Relaxed structures: Im-3m Fe(110) on Fm-3m Fe3Si(110)

4 cells of Fe(110) on 1 of Fe3Si(110), with [1-10] along [1-10]; the film is strained by −1.8% and −1.8% in the plane and +1.9% along its normal. The learned potential PET-MAD placed the film on the substrate, for up to three pairs of terminations. DFT then relaxed up to 6 Å on each side of the interface, with the rest of the substrate held and the rest of the film rigid, and the same atoms of each slab alone.

The interface (Fe42Si6), relaxed in r2SCAN+rVV10:
48
Lattice="3.9658 0 0 0 5.6085 0 0 0 35.84" pbc="T T F"
Si 1.983 0 6.827
Fe 0 1.402 6.827
Fe 1.983 2.804 6.827
Fe 0 4.206 6.827
Fe 0 0 8.81
Fe 1.983 1.402 8.81
Si 0 2.804 8.81
Fe 1.983 4.206 8.81
Si 1.983 0 10.793
Fe 0 1.402 10.793
Fe 1.983 2.804 10.793
Fe 0 4.206 10.793
Fe 0 0 12.77
Fe 1.983 1.403 12.777
Si 0 2.804 12.79
Fe 1.983 4.206 12.777
Si 1.983 0 14.755
Fe 0 1.403 14.753
Fe 1.983 2.805 14.751
Fe 0 4.207 14.753
Fe 0 0.001 16.709
Si 0 2.805 16.733
Fe 1.983 1.4 16.755
Fe 1.983 4.209 16.755
Fe 1.985 2.805 18.701
Fe 1.985 0.001 18.751
Fe 0.002 1.399 18.762
Fe 0.002 4.21 18.762
Fe 0.002 0.001 20.804
Fe 1.985 1.407 20.788
Fe 0.002 2.805 20.786
Fe 1.985 4.203 20.788
Fe 1.985 0.001 22.843
Fe 0.002 1.404 22.835
Fe 1.985 2.805 22.84
Fe 0.002 4.205 22.835
Fe 0.002 0.001 24.885
Fe 1.985 1.403 24.885
Fe 0.002 2.805 24.885
Fe 1.985 4.207 24.885
Fe 1.985 0.001 26.943
Fe 0.002 1.403 26.943
Fe 1.985 2.805 26.943
Fe 0.002 4.207 26.943
Fe 0.002 0.001 29.001
Fe 1.985 1.403 29.001
Fe 0.002 2.805 29.001
Fe 1.985 4.207 29.001

The strained slab of Im-3m Fe(110) alone (Fe24), relaxed in r2SCAN+rVV10:
24
Lattice="3.9658 0 0 0 5.6085 0 0 0 24" pbc="T T F"
Fe 1.986 0 6.879
Fe 0.003 1.402 6.879
Fe 1.986 2.805 6.879
Fe 0.003 4.207 6.879
Fe 0.003 0 8.914
Fe 1.986 1.402 8.914
Fe 0.003 2.804 8.914
Fe 1.986 4.207 8.914
Fe 1.986 0 10.969
Fe 0.003 1.402 10.969
Fe 1.986 2.805 10.969
Fe 0.003 4.207 10.969
Fe 0.003 0 13.029
Fe 1.986 1.402 13.029
Fe 0.003 2.805 13.029
Fe 1.986 4.207 13.029
Fe 1.986 0 15.087
Fe 0.003 1.402 15.087
Fe 1.986 2.805 15.087
Fe 0.003 4.207 15.087
Fe 0.003 0 17.145
Fe 1.986 1.402 17.145
Fe 0.003 2.805 17.145
Fe 1.986 4.207 17.145
